Relaxed crystal structures

Ta3Bi13H4 (Pmma), relaxed in r2SCAN:
{"group": "Pmma", "cell": {"a": 4.565, "b": 47.514, "c": 4.827}, "sites": [["Ta", "2e", 0.25, 0, 0.2501], ["Ta", "4k", 0.25, 0.0434, 0.7493], ["Bi", "2f", 0.25, 0.5, 0.7899], ["Bi", "4k", 0.25, 0.0859, 0.2486], ["Bi", "4k", 0.25, 0.1596, 0.7099], ["Bi", "4k", 0.25, 0.2244, 0.7868], ["Bi", "4k", 0.25, 0.2958, 0.7081], ["Bi", "4k", 0.25, 0.3629, 0.7889], ["Bi", "4k", 0.25, 0.4317, 0.7094], ["H", "4g", 0, 0.0225, 0], ["H", "4h", 0, 0.0225, 0.5]]}

Ta5Be12Bi28 (P3m1), relaxed in r2SCAN:
{"group": "P3m1", "cell": {"a": 4.58, "c": 66.073}, "sites": [["Be", "3d", 0.4982, 0.5018, 0], ["Ta", "1a", 0, 0, 0.0232], ["Be", "1b", "1/3", "2/3", 0.0251], ["Be", "1c", "2/3", "1/3", 0.0253], ["Be", "3d", 0.4979, 0.5021, 0.0503], ["Ta", "1a", 0, 0, 0.0682], ["Be", "1c", "2/3", "1/3", 0.0768], ["Ta", "1b", "1/3", "2/3", 0.0856], ["Be", "3d", 0.8385, 0.1615, 0.1039], ["Ta", "1b", "1/3", "2/3", 0.1266], ["Ta", "1a", 0, 0, 0.9807], ["Bi", "1c", "2/3", "1/3", 0.1419], ["Bi", "1b", "1/3", "2/3", 0.1725], ["Bi", "1a", 0, 0, 0.2043], ["Bi", "1c", "2/3", "1/3", 0.2295], ["Bi", "1b", "1/3", "2/3", 0.265], ["Bi", "1a", 0, 0, 0.2895], ["Bi", "1c", "2/3", "1/3", 0.3261], ["Bi", "1b", "1/3", "2/3", 0.3504], ["Bi", "1a", 0, 0, 0.3874], ["Bi", "1c", "2/3", "1/3", 0.4115], ["Bi", "1b", "1/3", "2/3", 0.4489], ["Bi", "1a", 0, 0, 0.4729], ["Bi", "1c", "2/3", "1/3", 0.5103], ["Bi", "1b", "1/3", "2/3", 0.5343], ["Bi", "1a", 0, 0, 0.5717], ["Bi", "1c", "2/3", "1/3", 0.5958], ["Bi", "1b", "1/3", "2/3", 0.6331], ["Bi", "1a", 0, 0, 0.6572], ["Bi", "1c", "2/3", "1/3", 0.6945], ["Bi", "1b", "1/3", "2/3", 0.7186], ["Bi", "1a", 0, 0, 0.7557], ["Bi", "1c", "2/3", "1/3", 0.78], ["Bi", "1b", "1/3", "2/3", 0.8166], ["Bi", "1a", 0, 0, 0.8411], ["Bi", "1c", "2/3", "1/3", 0.8765], ["Bi", "1b", "1/3", "2/3", 0.9018], ["Bi", "1a", 0, 0, 0.9339], ["Bi", "1c", "2/3", "1/3", 0.9633]]}

Ta3In5Pb2Bi5 (P4/nmm), relaxed in r2SCAN:
{"group": "P4/nmm", "origin": 1, "cell": {"a": 4.831, "c": 37.873}, "sites": [["Ta", "2a", 0, 0, 0], ["Ta", "2c", 0, 0.5, 0.0383], ["Ta", "2c", 0, 0.5, 0.9614], ["Bi", "4f", 0, 0, 0.088], ["Pb", "2c", 0, 0.5, 0.1682], ["In", "4f", 0, 0, 0.2198], ["Bi", "2c", 0, 0.5, 0.7255], ["Pb", "2c", 0, 0.5, 0.3008], ["In", "4f", 0, 0, 0.3582], ["Bi", "2c", 0, 0.5, 0.5892], ["Bi", "2c", 0, 0.5, 0.4482], ["In", "2b", 0, 0, 0.5]]}

Ta3In5Pb2Bi5 (P4/nmm), relaxed in PBEsol:
{"group": "P4/nmm", "origin": 1, "cell": {"a": 4.87, "c": 34.816}, "sites": [["Ta", "2a", 0, 0, 0], ["Ta", "2c", 0, 0.5, 0.041], ["Ta", "2c", 0, 0.5, 0.9584], ["Bi", "4f", 0, 0, 0.0935], ["Pb", "2c", 0, 0.5, 0.1696], ["In", "4f", 0, 0, 0.2246], ["Bi", "2c", 0, 0.5, 0.7145], ["Pb", "2c", 0, 0.5, 0.2951], ["In", "4f", 0, 0, 0.3616], ["Bi", "2c", 0, 0.5, 0.5746], ["Bi", "2c", 0, 0.5, 0.4358], ["In", "2b", 0, 0, 0.5]]}

Mg2Ta3In3Bi7 (P4/nmm), relaxed in r2SCAN:
{"group": "P4/nmm", "origin": 1, "cell": {"a": 4.862, "c": 36.786}, "sites": [["Ta", "2a", 0, 0, 0], ["Ta", "2c", 0, 0.5, 0.0394], ["Ta", "2c", 0, 0.5, 0.9603], ["Bi", "4f", 0, 0, 0.0899], ["Bi", "2c", 0, 0.5, 0.175], ["In", "4f", 0, 0, 0.2257], ["Bi", "2c", 0, 0.5, 0.7225], ["Bi", "2c", 0, 0.5, 0.3236], ["Mg", "4f", 0, 0, 0.3681], ["Bi", "2c", 0, 0.5, 0.5755], ["Bi", "2c", 0, 0.5, 0.437], ["In", "2b", 0, 0, 0.5]]}

TaBi7H2 (P-3), relaxed in r2SCAN:
{"group": "P-3", "cell": {"a": 4.532, "c": 63.478}, "sites": [["Ta", "2d", "1/3", "2/3", 0.0058], ["Ta", "2c", 0, 0, 0.025], ["H", "6g", 0.9695, 0.4139, 0.0242], ["H", "2c", 0, 0, 0.0547], ["Bi", "2d", "2/3", "1/3", 0.0595], ["Bi", "2d", "1/3", "2/3", 0.0974], ["Bi", "2d", "2/3", "1/3", 0.1238], ["Bi", "2c", 0, 0, 0.1624], ["Bi", "2d", "1/3", "2/3", 0.1881], ["Bi", "2d", "2/3", "1/3", 0.2273], ["Bi", "2c", 0, 0, 0.2528], ["Bi", "2d", "1/3", "2/3", 0.2924], ["Bi", "2d", "2/3", "1/3", 0.3177], ["Bi", "2c", 0, 0, 0.3573], ["Bi", "2d", "1/3", "2/3", 0.3827], ["Bi", "2d", "2/3", "1/3", 0.4223], ["Bi", "2c", 0, 0, 0.4477], ["Bi", "2d", "1/3", "2/3", 0.4873]]}

TaBi7H2 (C2/m), relaxed in PBEsol:
{"group": "C2/m", "cell": {"a": 8.466, "b": 4.574, "c": 56.869, "beta": 90.11}, "sites": [["Ta", "4i", 0.0198, 0, 0.4772], ["Ta", "4i", 0.3438, 0, 0.4905], ["Bi", "4i", 0.0051, 0, 0.9529], ["Bi", "4i", 0.0594, 0, 0.239], ["Bi", "4i", 0.0663, 0, 0.1452], ["Bi", "4i", 0.1336, 0, 0.3376], ["Bi", "4i", 0.148, 0, 0.4287], ["Bi", "4i", 0.2226, 0, 0.6335], ["Bi", "4i", 0.2232, 0, 0.7265], ["Bi", "4i", 0.2877, 0, 0.9189], ["Bi", "4i", 0.2965, 0, 0.8249], ["Bi", "4i", 0.3488, 0, 0.1111], ["Bi", "4i", 0.3587, 0, 0.017], ["Bi", "4i", 0.4174, 0, 0.3029], ["Bi", "4i", 0.4209, 0, 0.2093], ["Bi", "4i", 0.4904, 0, 0.4018], ["H", "8j", 0.1043, 0.2923, 0.537], ["H", "8j", 0.1896, 0.2775, 0.479]]}

TaBi7H2 (C2/m), relaxed in r2SCAN:
{"group": "C2/m", "cell": {"a": 9.129, "b": 4.516, "c": 57.355, "beta": 88.55}, "sites": [["Ta", "4i", 0.0386, 0, 0.4778], ["Ta", "4i", 0.3565, 0, 0.4908], ["H", "8j", 0.092, 0.2709, 0.5354], ["H", "8j", 0.2015, 0.26, 0.4806], ["Bi", "4i", 0.1802, 0, 0.4297], ["Bi", "4i", 0.531, 0, 0.4034], ["Bi", "4i", 0.7931, 0, 0.3679], ["Bi", "4i", 0.1696, 0, 0.3384], ["Bi", "4i", 0.431, 0, 0.3038], ["Bi", "4i", 0.808, 0, 0.274], ["Bi", "4i", 0.0698, 0, 0.2396], ["Bi", "4i", 0.4476, 0, 0.2097], ["Bi", "4i", 0.7095, 0, 0.1754], ["Bi", "4i", 0.0876, 0, 0.1455], ["Bi", "4i", 0.3497, 0, 0.1112], ["Bi", "4i", 0.7279, 0, 0.0813], ["Bi", "4i", -0.0097, 0, 0.0471], ["Bi", "4i", 0.3687, 0, 0.0171]]}
